Relaxed point defects in ScNbO4 (P2/c)

Each is one defect in a periodic cell, named by the atoms that it adds and removes. Nearby atoms may have rearranged, and its site needn't be the most stable one. Unless it was free, the lattice is the bulk crystal's, which may come from another functional.

Nb in place of one O atom (Nb17O63Sc16, charge +4, atomic moments summing to 0.8 μB), loosely relaxed in r2SCAN:
96
Lattice="9.6426 -5.6885 -0.0158 -9.6426 -5.6885 0.0158 0.1735 -5.6885 -10.1837" pbc="T T T"
O -3.254 -14.789 -9.868
O 1.526 -9.055 -9.926
O -3.476 -9.023 -9.882
O 6.131 -11.941 -9.8
O 1.366 -6.259 -9.786
O -3.375 -12.02 -9.706
O 1.322 -11.878 -9.702
Nb -2.126 -13.144 -8.86
Sc 4.932 -10.329 -8.944
Nb -2.347 -7.466 -8.882
Nb 2.595 -7.453 -8.901
Nb 2.473 -13.098 -8.827
Sc -4.63 -10.375 -8.786
Sc 0.225 -10.187 -8.79
Sc 0.109 -16.221 -8.741
O 3.876 -12.037 -8.154
O -0.912 -11.959 -8.088
O -1.176 -14.841 -7.969
O -5.788 -12.052 -7.994
O -1.019 -6.363 -8.045
O -6.029 -9.106 -7.922
O -1.263 -9.1 -7.926
O 3.638 -9.135 -7.91
O 1.376 -13.716 -7.406
O 1.433 -8.021 -7.389
O -3.389 -7.97 -7.273
O 6.405 -7.914 -7.321
O 6.066 -10.762 -7.226
O -3.55 -10.801 -7.105
O 1.322 -10.804 -7.123
O 1.317 -5.142 -7.141
Nb 7.341 -9.624 -6.41
Sc -4.71 -6.716 -6.353
Sc 0.109 -12.465 -6.349
Nb -7.071 -9.627 -6.345
Nb -2.327 -9.6 -6.34
Nb 2.561 -9.599 -6.328
Sc 0.137 -6.807 -6.329
Sc 4.982 -6.807 -6.329
O -1.076 -10.847 -5.607
O -1.062 -5.124 -5.586
O -5.841 -10.789 -5.54
O 3.799 -10.779 -5.497
O 8.484 -8.047 -5.36
O -6.017 -7.95 -5.368
O 3.538 -7.922 -5.402
O -1.17 -8.023 -5.319
O -8.152 -9.059 -4.772
O 6.249 -9.099 -4.837
O 1.241 -11.999 -4.654
O -3.33 -9.133 -4.693
O 1.446 -9.099 -4.727
O 1.222 -6.221 -4.656
O -3.588 -6.333 -4.593
O 6.046 -6.316 -4.607
Sc 0.011 -10.39 -3.977
Sc -4.78 -10.307 -3.862
Nb 7.334 -7.475 -3.85
Nb 2.438 -7.395 -3.858
Sc 0.027 -4.504 -3.924
Sc 4.992 -10.321 -3.849
Nb -7.119 -7.424 -3.815
Nb -2.275 -7.442 -3.819
O -1.095 -11.986 -2.986
O 3.7 -6.253 -3.003
O -1.111 -6.208 -3.007
O -5.994 -8.992 -2.8
O 3.679 -8.981 -2.848
O -6.005 -6.111 -2.803
O -1.292 -3.393 -2.79
O -1.148 -9.161 -2.724
O 6.202 -7.933 -2.252
O 1.213 -7.719 -2.291
O 1.447 -2.193 -2.251
O 1.112 -10.752 -2.213
O -3.314 -7.989 -2.181
O 1.184 -4.888 -2.19
O 5.964 -5.122 -2.135
O -3.653 -5.071 -2.041
Nb 2.886 -10.098 -1.545
Sc 4.871 -6.696 -1.366
Nb -2.527 -9.624 -1.269
Sc -0.004 -6.238 -1.259
Nb 2.503 -3.853 -1.28
Sc 0 -1.141 -1.283
Nb 0.408 -9.153 -1.185
Sc -4.697 -6.82 -1.184
Nb -2.462 -3.833 -1.241
O -1.007 -10.641 -0.465
O 3.655 -5.166 -0.482
O -1.066 -7.914 -0.294
O -1.159 -4.888 -0.321
O -1.405 -2.191 -0.266
O 2.436 -8.579 -0.187
O -5.828 -5.344 -0.21
O 3.588 -2.355 -0.237

Nb in place of one O atom (Nb17O63Sc16, charge +6, atomic moments summing to 0.9 μB), loosely relaxed in r2SCAN:
96
Lattice="9.6426 -5.6885 -0.0158 -9.6426 -5.6885 0.0158 0.1735 -5.6885 -10.1837" pbc="T T T"
O 2.072 -14.682 -10.175
O -3.264 -14.786 -9.869
O 1.55 -9.086 -9.916
O -3.496 -8.981 -9.9
O 6.174 -11.898 -9.829
O 1.371 -6.275 -9.803
O -3.351 -12.025 -9.715
O 1.362 -11.969 -9.738
Sc 4.918 -10.356 -8.938
Nb -2.352 -7.457 -8.887
Nb 2.595 -7.466 -8.891
Nb 2.44 -13.17 -8.775
Nb -2.117 -13.146 -8.844
Sc -4.587 -10.377 -8.783
Sc 0.226 -10.173 -8.767
Sc 0.131 -4.887 -8.732
O 3.862 -12.089 -8.18
O -0.889 -11.963 -8.103
O -1.148 -14.849 -7.996
O -5.777 -12.056 -8.014
O -6.045 -9.133 -7.967
O -1.011 -6.349 -8.048
O -1.254 -9.079 -7.918
O 3.647 -9.143 -7.895
O 1.444 -8.027 -7.368
O 1.399 -13.683 -7.328
O -3.403 -7.979 -7.286
O 6.434 -7.914 -7.324
O 6.07 -10.773 -7.231
O -3.537 -10.811 -7.1
O 1.327 -10.809 -7.117
O 1.317 -5.129 -7.13
Nb 7.358 -9.64 -6.426
Sc 0.084 -12.449 -6.333
Nb -7.044 -9.642 -6.34
Nb -2.341 -9.579 -6.343
Nb 2.565 -9.616 -6.325
Sc 0.13 -6.82 -6.328
Sc 5.002 -6.815 -6.346
Sc -4.707 -6.712 -6.348
O -1.093 -10.852 -5.624
O -1.066 -5.145 -5.588
O -5.839 -10.822 -5.544
O 3.802 -10.788 -5.481
O -5.998 -7.975 -5.38
O 3.584 -7.947 -5.378
O 8.514 -8.08 -5.349
O -1.16 -8.029 -5.304
O 6.268 -9.102 -4.855
O -8.123 -9.06 -4.759
O -3.334 -9.112 -4.697
O 1.485 -9.106 -4.683
O 1.236 -6.216 -4.668
O 1.241 -11.991 -4.638
O -3.611 -6.317 -4.573
O 6.05 -6.317 -4.618
Sc -0.001 -10.394 -4.029
Sc -4.777 -10.295 -3.879
Sc 5.008 -10.286 -3.854
Nb 7.345 -7.467 -3.866
Nb 2.471 -7.368 -3.909
Sc 0.014 -4.474 -3.942
Nb -7.125 -7.453 -3.835
Nb -2.274 -7.418 -3.827
O -1.099 -11.964 -2.991
O 3.695 -6.253 -2.994
O -1.105 -6.191 -3.011
O -1.153 -9.139 -2.761
O -5.957 -8.953 -2.794
O -6.056 -6.045 -2.766
O -1.271 -3.372 -2.771
O 3.681 -8.939 -2.671
O 6.213 -7.935 -2.278
O 1.181 -7.689 -2.3
O 1.464 -2.173 -2.255
O 1.046 -10.71 -2.174
O -3.28 -7.996 -2.166
O 5.963 -5.132 -2.168
O 1.209 -4.851 -2.219
O -3.641 -5.069 -2.053
Nb 2.856 -10.18 -1.563
Sc 4.902 -6.702 -1.377
Nb -2.58 -9.64 -1.263
Nb 0.304 -9.036 -1.303
Sc -0.001 -6.127 -1.267
Nb 2.533 -3.841 -1.278
Sc -0.008 -1.157 -1.301
Sc -4.677 -6.824 -1.182
Nb -2.467 -3.817 -1.249
O -0.953 -10.544 -0.483
O 3.675 -5.168 -0.498
O -1.022 -7.896 -0.325
O -1.165 -4.853 -0.292
O -1.409 -2.172 -0.26
O -5.768 -5.295 -0.23
O 3.589 -2.333 -0.24

Nb in place of one O atom (Nb17O63Sc16, charge -2, atomic moments summing to 0.9 μB), loosely relaxed in r2SCAN:
96
Lattice="9.6426 -5.6885 -0.0158 -9.6426 -5.6885 0.0158 0.1735 -5.6885 -10.1837" pbc="T T T"
O 1.502 -9.171 -9.876
O -3.254 -9.105 -9.935
O 6.15 -12.018 -9.785
O 6.314 -9.153 -9.845
O 1.203 -12.098 -9.704
O -3.446 -12.028 -9.741
O 1.2 -6.311 -9.747
Nb 2.503 -13.378 -9.012
Nb -2.265 -7.514 -8.96
Sc -0.162 -16.062 -8.944
Nb -7.091 -10.509 -8.853
Sc 4.913 -10.451 -8.894
Sc 0.166 -10.415 -8.942
Sc -4.376 -10.349 -8.866
Nb 2.555 -7.556 -8.923
Nb -2.254 -13.208 -8.85
O 3.885 -12.056 -8.149
O -5.736 -12.01 -8.075
O -1.011 -12.021 -8.058
O -1.06 -6.339 -8.075
O -1.186 -9.159 -7.977
O 3.615 -9.154 -7.969
O -5.762 -9.06 -7.987
O -1.243 -14.787 -7.86
O -3.321 -7.971 -7.347
O 1.462 -7.932 -7.312
O 6.259 -7.948 -7.301
O 6.076 -10.763 -7.172
O 1.225 -10.722 -7.185
O 1.14 -5.049 -7.247
O 1.579 -13.454 -7.149
O -3.447 -10.793 -7.1
Nb 2.515 -9.604 -6.383
Nb -7.111 -9.46 -6.414
Sc -4.761 -6.77 -6.434
Sc 0.136 -6.687 -6.371
Sc 0.126 -12.373 -6.314
Nb 7.282 -9.598 -6.301
Nb -2.222 -9.547 -6.333
Sc 4.921 -6.69 -6.346
O 3.761 -10.777 -5.569
O -5.861 -10.73 -5.598
O -0.993 -10.704 -5.495
O 3.568 -7.942 -5.465
O -1.056 -5.053 -5.524
O -1.237 -7.901 -5.402
O 8.36 -7.909 -5.432
O -6.011 -7.957 -5.32
O -3.377 -9.093 -4.768
O 1.429 -9.122 -4.805
O 6.214 -9.104 -4.74
O -3.614 -6.298 -4.65
O 1.404 -3.414 -4.707
O 1.217 -11.95 -4.577
O 1.224 -6.327 -4.648
O 6.025 -6.277 -4.625
Sc -4.82 -10.27 -3.902
Sc 4.829 -10.361 -3.821
Nb -7.199 -7.491 -3.803
Nb 2.529 -7.504 -3.838
Nb -2.366 -7.437 -3.814
Nb 7.302 -7.422 -3.842
Sc 0.123 -4.688 -3.831
Sc 0.107 -10.255 -3.742
O 3.73 -6.258 -3.065
O -1.079 -11.96 -3.033
O -5.927 -6.307 -2.97
O -1.107 -6.291 -2.987
O 3.574 -9.063 -2.942
O -1.254 -3.416 -2.908
O -6.115 -9.111 -2.837
O -1.324 -9.08 -2.843
O 1.299 -7.963 -2.33
O -3.45 -7.876 -2.189
O 6.258 -7.903 -2.236
O 5.942 -5.006 -2.167
O 1.375 -2.253 -2.204
O 1.18 -5.101 -2.073
O -3.654 -5.031 -2.094
O 1.116 -10.7 -2.016
Sc 4.859 -6.682 -1.352
Nb -2.483 -9.554 -1.285
Sc 0.02 -6.793 -1.255
Nb -2.323 -3.901 -1.349
Nb 2.429 -3.909 -1.286
Sc 0.019 -1.006 -1.308
Nb 2.367 -9.429 -1.218
Sc -4.844 -6.654 -1.242
O -1.261 -10.811 -0.529
O 3.471 -7.81 -0.496
O -1.14 -5.099 -0.481
O 3.71 -5.041 -0.493
O -5.883 -5.017 -0.338
O -1.287 -2.282 -0.337
O 3.477 -2.239 -0.348
O -1.281 -8.048 -0.225

Nb in place of one O atom (Nb17O63Sc16, charge -4, atomic moments summing to 0.9 μB), loosely relaxed in r2SCAN:
96
Lattice="9.6426 -5.6885 -0.0158 -9.6426 -5.6885 0.0158 0.1735 -5.6885 -10.1837" pbc="T T T"
O 1.49 -9.156 -9.895
O -3.239 -9.107 -9.936
O 6.158 -12.016 -9.79
O 6.3 -9.151 -9.827
O -3.441 -12.018 -9.748
O 1.223 -12.02 -9.683
O 1.182 -6.304 -9.721
Nb 2.441 -13.476 -9.074
Sc -0.13 -16.027 -8.966
Sc 0.176 -10.415 -8.952
Nb -2.245 -7.508 -8.964
Sc 4.889 -10.488 -8.891
Sc -4.377 -10.339 -8.864
Nb 2.565 -7.572 -8.918
Nb -2.273 -13.207 -8.842
Nb -7.09 -10.543 -8.819
O -5.684 -12.027 -8.088
O -1.023 -12.017 -8.058
O 3.869 -12.045 -8.139
O -1.058 -6.325 -8.081
O 3.622 -9.164 -7.966
O -5.756 -9.062 -7.997
O -1.181 -9.147 -7.979
O -1.253 -14.789 -7.859
O -3.316 -7.961 -7.353
O 1.453 -7.949 -7.312
O 6.26 -7.945 -7.285
O 6.073 -10.766 -7.171
O 1.208 -10.715 -7.178
O 1.114 -5.061 -7.231
O 1.552 -13.451 -7.147
O -3.437 -10.783 -7.099
Nb -7.138 -9.445 -6.454
Sc -4.786 -6.777 -6.457
Nb 2.522 -9.613 -6.391
Sc 0.143 -6.695 -6.378
Sc 0.126 -12.362 -6.322
Nb 7.283 -9.606 -6.304
Nb -2.213 -9.532 -6.326
Sc 4.916 -6.667 -6.344
O 3.762 -10.784 -5.56
O -5.852 -10.724 -5.604
O -0.997 -10.698 -5.487
O 3.57 -7.947 -5.496
O -1.063 -5.06 -5.515
O -1.237 -7.895 -5.393
O 8.365 -7.912 -5.436
O -6.018 -7.958 -5.322
O -3.383 -9.087 -4.767
O 1.426 -9.13 -4.824
O 6.214 -9.109 -4.739
O 1.229 -6.339 -4.66
O 1.397 -3.423 -4.687
O 1.214 -11.952 -4.584
O -3.612 -6.302 -4.65
O 6.035 -6.277 -4.621
Sc -4.832 -10.271 -3.916
Sc 4.823 -10.369 -3.817
Nb -7.21 -7.503 -3.809
Nb 2.547 -7.532 -3.841
Nb -2.366 -7.433 -3.795
Nb 7.313 -7.428 -3.845
Sc 0.133 -4.725 -3.826
Sc 0.124 -10.25 -3.717
O 3.739 -6.259 -3.073
O -1.071 -11.968 -3.034
O 3.557 -9.074 -2.976
O -5.926 -6.316 -2.978
O -1.097 -6.311 -2.966
O -1.247 -3.431 -2.917
O -6.118 -9.113 -2.842
O -1.34 -9.087 -2.839
O 1.273 -7.974 -2.386
O -3.46 -7.859 -2.173
O 6.265 -7.904 -2.241
O 5.938 -4.99 -2.174
O 1.374 -2.253 -2.198
O 1.194 -5.116 -2.075
O -3.654 -5.022 -2.093
O 1.107 -10.695 -2.022
Sc 4.876 -6.669 -1.363
Nb -2.495 -9.54 -1.27
Nb -2.307 -3.903 -1.345
Nb 2.423 -3.908 -1.287
Sc 0.05 -0.965 -1.3
Sc 0.086 -6.843 -1.195
Sc -4.872 -6.622 -1.232
Nb 2.326 -9.335 -1.137
O -1.273 -10.805 -0.53
O 3.549 -7.815 -0.487
O -1.135 -5.106 -0.488
O 3.715 -5.038 -0.505
O -1.279 -2.276 -0.35
O -6.158 -7.927 -0.348
O -5.901 -5.005 -0.324
O -1.293 -8.055 -0.206

Nb in place of one Sc atom (Nb17O64Sc15, charge +1, atomic moments summing to 0.9 μB), loosely relaxed in r2SCAN:
96
Lattice="9.6426 -5.6885 -0.0158 -9.6426 -5.6885 0.0158 0.1735 -5.6885 -10.1837" pbc="T T T"
O -3.3 -14.805 -9.852
O -3.323 -9.11 -9.872
O 1.514 -9.123 -9.871
O 1.47 -14.881 -9.829
O -3.517 -11.985 -9.726
O 1.292 -12.013 -9.738
O 6.122 -12.001 -9.734
O 1.288 -6.301 -9.682
Nb 0.152 -16.031 -8.911
Nb -2.254 -13.139 -8.938
Nb 2.56 -13.138 -8.887
Sc -4.677 -10.334 -8.908
Sc 0.152 -10.337 -8.912
Sc 4.982 -10.334 -8.918
Nb -2.28 -7.503 -8.914
Nb 2.586 -7.502 -8.909
O -5.816 -12.001 -8.089
O -0.987 -12.015 -8.086
O 3.823 -11.986 -8.097
O -0.984 -6.302 -8.139
O -1.164 -14.882 -7.994
O -6.037 -9.116 -7.957
O -1.21 -9.124 -7.953
O 3.627 -9.11 -7.953
O 1.478 -13.604 -7.31
O 6.333 -7.959 -7.34
O -3.358 -7.949 -7.314
O 1.471 -7.936 -7.322
O -3.562 -10.762 -7.182
O 6.082 -10.761 -7.189
O 1.262 -10.745 -7.183
O 1.213 -5.005 -7.169
Nb -2.303 -9.606 -6.356
Nb 2.518 -9.587 -6.358
Sc -4.705 -6.729 -6.35
Sc 0.103 -6.734 -6.374
Sc 4.943 -6.743 -6.382
Sc 0.112 -12.405 -6.348
Nb -7.086 -9.566 -6.338
Nb 7.309 -9.584 -6.346
O 3.782 -10.755 -5.561
O -1.047 -5.066 -5.572
O -5.86 -10.769 -5.546
O -1.037 -10.752 -5.533
O -6.072 -7.95 -5.403
O -1.253 -7.94 -5.421
O 3.572 -7.937 -5.415
O 8.389 -7.943 -5.424
O -8.217 -9.115 -4.754
O -3.398 -9.133 -4.771
O 1.428 -9.12 -4.77
O 6.239 -9.134 -4.778
O 1.213 -6.303 -4.656
O 6.039 -6.321 -4.651
O 1.219 -11.993 -4.619
O -3.608 -6.321 -4.626
Sc -4.756 -10.351 -3.812
Sc 4.886 -10.363 -3.828
Sc 0.071 -10.329 -3.8
Nb -7.179 -7.484 -3.797
Nb -2.332 -7.484 -3.826
Nb 2.466 -7.461 -3.836
Nb 7.309 -7.46 -3.82
Sc 0.061 -4.641 -3.841
O -1.081 -11.992 -2.982
O -5.903 -6.322 -2.999
O -1.088 -6.305 -3.02
O 3.736 -6.322 -3.005
O -6.114 -9.134 -2.852
O -1.295 -9.116 -2.871
O 3.534 -9.133 -2.877
O -1.297 -3.432 -2.872
O -3.439 -7.949 -2.22
O 1.384 -7.944 -2.232
O 6.203 -7.937 -2.241
O 1.384 -2.251 -2.218
O 1.178 -10.754 -2.066
O -3.651 -5.066 -2.079
O 1.168 -5.062 -2.106
O 5.99 -5.08 -2.095
Nb -2.424 -9.567 -1.287
Nb 2.463 -9.583 -1.307
Sc -4.806 -6.729 -1.272
Sc 0.02 -6.716 -1.292
Sc 4.833 -6.743 -1.273
Nb -2.386 -3.898 -1.283
Nb 2.434 -3.918 -1.282
Sc 0.029 -1.045 -1.264
O -1.082 -10.691 -0.469
O -5.951 -5.074 -0.452
O -1.131 -5.057 -0.458
O 3.693 -5.075 -0.458
O 3.442 -7.959 -0.317
O -1.346 -7.916 -0.33
O 3.49 -2.261 -0.324
O -1.338 -2.247 -0.317

Nb in place of one Sc atom (Nb41O160Sc39, charge +2), loosely relaxed in r2SCAN:
240
Lattice="-14.5506 0 5.1156 -9.5558 -11.3769 -5.0761 9.5558 -11.3769 5.0761" pbc="T T T"
Nb -7.147 -13.183 -3.796
Nb -9.576 -10.328 -3.801
O -10.689 -11.985 -3.026
O -5.919 -11.994 -2.986
O -6.125 -14.8 -2.854
O -10.849 -9.208 -2.904
O -6.144 -9.123 -2.858
O -8.265 -13.623 -2.21
O -8.51 -10.72 -2.154
O -8.27 -7.933 -2.205
O -13.277 -10.751 -2.077
Sc -4.821 -18.099 -1.285
Nb -2.395 -15.282 -1.267
Sc -4.797 -12.428 -1.26
Nb -2.395 -9.591 -1.258
Nb -12.026 -15.285 -1.25
Nb -7.222 -15.278 -1.248
Sc -14.447 -12.423 -1.247
Sc -9.638 -12.449 -1.247
Nb -12.081 -9.589 -1.195
Nb -7.184 -9.561 -1.228
Sc -9.623 -6.712 -1.241
Sc -4.779 -6.721 -1.245
O -5.952 -16.438 -0.45
O -1.133 -16.446 -0.453
O -1.132 -10.752 -0.454
O -10.765 -10.748 -0.472
O -1.126 -5.06 -0.457
O -10.771 -16.445 -0.432
O -20.429 -10.751 -0.413
O -15.591 -10.756 -0.435
O -5.961 -10.754 -0.446
O -5.944 -5.065 -0.444
O -6.149 -19.32 -0.307
O -1.33 -19.309 -0.326
O -15.803 -13.63 -0.287
O -10.987 -13.631 -0.296
O -6.165 -13.628 -0.302
O -1.343 -13.636 -0.313
O -6.172 -7.952 -0.321
O -15.8 -7.942 -0.292
O -10.995 -7.945 -0.317
O -1.344 -7.94 -0.312
O -1.334 -2.246 -0.319
O -3.457 -20.5 0.328
O -13.128 -14.808 0.334
O -8.316 -14.807 0.334
O -3.491 -14.809 0.32
O -17.958 -9.12 0.342
O -13.144 -9.144 0.35
O -8.321 -9.12 0.321
O -3.495 -9.117 0.328
O -3.475 -3.423 0.325
O -3.694 -17.67 0.444
O -8.509 -11.989 0.442
O -8.512 -17.688 0.474
O -23.016 -11.985 0.537
O -18.167 -11.997 0.495
O -13.338 -12 0.479
O -3.7 -12.001 0.469
O -13.335 -6.33 0.47
O -8.514 -6.311 0.483
O -3.69 -6.307 0.476
Nb -2.444 -18.814 1.23
Sc -4.844 -21.709 1.274
Nb -7.254 -18.851 1.284
Nb 2.401 -18.813 1.316
Sc -14.492 -16.006 1.293
Sc -9.665 -16.03 1.299
Sc -4.851 -16.008 1.284
Sc -0.022 -16.026 1.273
Nb -16.905 -13.166 1.302
Nb -12.088 -13.167 1.304
Nb -7.258 -13.155 1.289
Nb -2.433 -13.164 1.278
Nb 2.39 -13.164 1.269
Sc -14.517 -10.359 1.316
Sc -19.306 -10.332 1.312
Sc -9.672 -10.344 1.283
Sc -4.835 -10.338 1.296
Sc -0.022 -10.334 1.273
Nb -16.895 -7.474 1.303
Nb -12.063 -7.461 1.305
Nb -7.261 -7.471 1.304
Nb -2.427 -7.474 1.288
Sc -9.659 -4.629 1.293
Sc -4.841 -4.637 1.281
Sc -0.022 -4.642 1.273
Nb -7.245 -1.789 1.284
Nb -2.452 -1.805 1.266
O -15.636 -17.688 2.103
O -10.815 -17.706 2.117
O -5.98 -17.695 2.091
O -1.163 -17.717 2.091
O 3.65 -17.669 2.103
O -15.643 -12.007 2.121
O -10.811 -12.003 2.094
O -5.994 -12 2.103
O -1.171 -12.003 2.088
O 3.656 -12.001 2.078
O -15.638 -6.311 2.112
O -10.81 -6.302 2.107
O -5.992 -6.312 2.091
O -1.169 -6.308 2.094
O 3.646 -6.307 2.071
O -5.983 -0.62 2.092
O -11.006 -20.521 2.237
O -6.192 -20.497 2.244
O -11.026 -14.818 2.249
O -6.21 -14.809 2.238
O -1.383 -14.82 2.228
O 3.447 -14.809 2.226
O -11.032 -9.125 2.23
O -6.211 -9.127 2.235
O -1.381 -9.123 2.237
O 3.45 -9.117 2.218
O -6.197 -3.43 2.242
O -1.373 -3.421 2.238
O -15.853 -14.811 2.257
O -15.857 -9.125 2.258
O -11.023 -3.431 2.252
O -3.465 -19.347 2.849
O -13.155 -19.322 2.903
O -8.35 -19.319 2.878
O -18.002 -13.636 2.891
O -13.175 -13.633 2.889
O -8.353 -13.633 2.873
O -3.528 -13.64 2.869
O 1.299 -13.636 2.86
O -18.001 -7.943 2.893
O -13.167 -7.937 2.879
O -8.352 -7.941 2.882
O -3.528 -7.943 2.877
O 1.3 -7.94 2.859
O -8.347 -2.253 2.873
O -3.521 -2.244 2.868
O -8.559 -22.133 3.021
O -8.566 -16.453 3.033
O -3.73 -16.456 3
O -18.206 -16.443 3.03
O -13.384 -16.438 3.022
O 1.089 -16.447 2.999
O -18.213 -10.751 3.042
O -13.385 -10.755 3.028
O -8.56 -10.755 3.01
O -3.737 -10.753 3.021
O 1.088 -10.752 3.001
O -18.198 -5.061 3.036
O -13.379 -5.068 3.018
O -8.557 -5.064 3.02
O -3.737 -5.058 3.009
O 1.082 -5.06 3.004
Nb -12.069 -20.966 3.781
Nb -7.297 -20.967 3.831
Sc -14.526 -18.088 3.827
Sc -4.876 -18.123 3.812
Nb -12.115 -15.286 3.841
Nb -7.297 -15.286 3.831
Nb -2.48 -15.285 3.822
Nb 2.351 -15.282 3.814
Sc -9.712 -12.427 3.832
Sc -4.881 -12.427 3.831
Sc -0.061 -12.425 3.81
Sc 4.753 -12.428 3.806
Nb -12.123 -9.591 3.834
Nb -7.297 -9.602 3.831
Nb -2.471 -9.591 3.828
Nb 2.351 -9.591 3.805
Sc -14.533 -6.732 3.842
Sc -9.71 -6.723 3.841
Sc -4.884 -6.723 3.822
Sc -0.061 -6.732 3.821
Nb -16.928 -3.901 3.835
Nb -12.125 -3.908 3.836
Nb -7.297 -3.902 3.831
Sc -9.703 -1.046 3.833
Sc -9.718 -18.123 3.851
Sc -14.533 -12.425 3.852
O -6.029 -16.453 4.629
O -1.21 -16.438 4.64
O -10.857 -10.753 4.641
O -1.209 -10.755 4.634
O 3.619 -10.751 4.62
O -6.037 -5.064 4.642
O -10.864 -16.456 4.662
O -6.034 -10.756 4.652
O 8.467 -10.72 4.701
O -10.857 -5.057 4.653
O -11.13 -19.346 4.813
O -11.066 -13.64 4.793
O -6.241 -13.633 4.789
O -1.419 -13.633 4.773
O 3.408 -13.635 4.771
O -11.066 -7.943 4.786
O -6.242 -7.941 4.781
O -1.427 -7.937 4.783
O -11.073 -2.244 4.794
O -13.211 -14.82 5.434
O -8.385 -14.809 5.424
O -3.568 -14.817 5.413
O 1.258 -14.811 5.405
O -13.214 -9.123 5.426
O -8.384 -9.127 5.427
O -3.563 -9.125 5.432
O 1.262 -9.125 5.404
O -13.222 -3.421 5.424
O -8.397 -3.43 5.42
O -13.302 -20.584 5.489
O 1.048 -12.006 5.541
O 5.876 -11.994 5.533
O -13.431 -17.716 5.571
O -8.614 -17.695 5.572
O -13.423 -12.003 5.575
O -8.6 -12 5.559
O -3.784 -12.003 5.569
O -13.426 -6.308 5.569
O -8.602 -6.312 5.571
O -3.784 -6.302 5.555
Sc -0.078 -10.359 6.346
Sc -9.743 -16.008 6.378
Sc -4.93 -16.03 6.363
Nb -7.335 -13.155 6.373
Nb -2.507 -13.167 6.358
Sc -9.759 -10.338 6.367
Sc -4.923 -10.344 6.379
Nb -12.167 -7.474 6.375
Nb -7.333 -7.472 6.359
Nb -2.531 -7.461 6.357
Sc -9.754 -4.638 6.381
O -6.085 -11.989 7.22
O -1.257 -12 7.183
O -6.279 -14.807 7.328
O -6.274 -9.12 7.341
O -8.429 -13.628 7.964
O -3.607 -13.631 7.958
O -8.422 -7.953 7.983
O -8.633 -10.753 8.108
O -3.829 -10.748 8.133
Sc -4.956 -12.448 8.91
Nb -7.409 -9.563 8.892
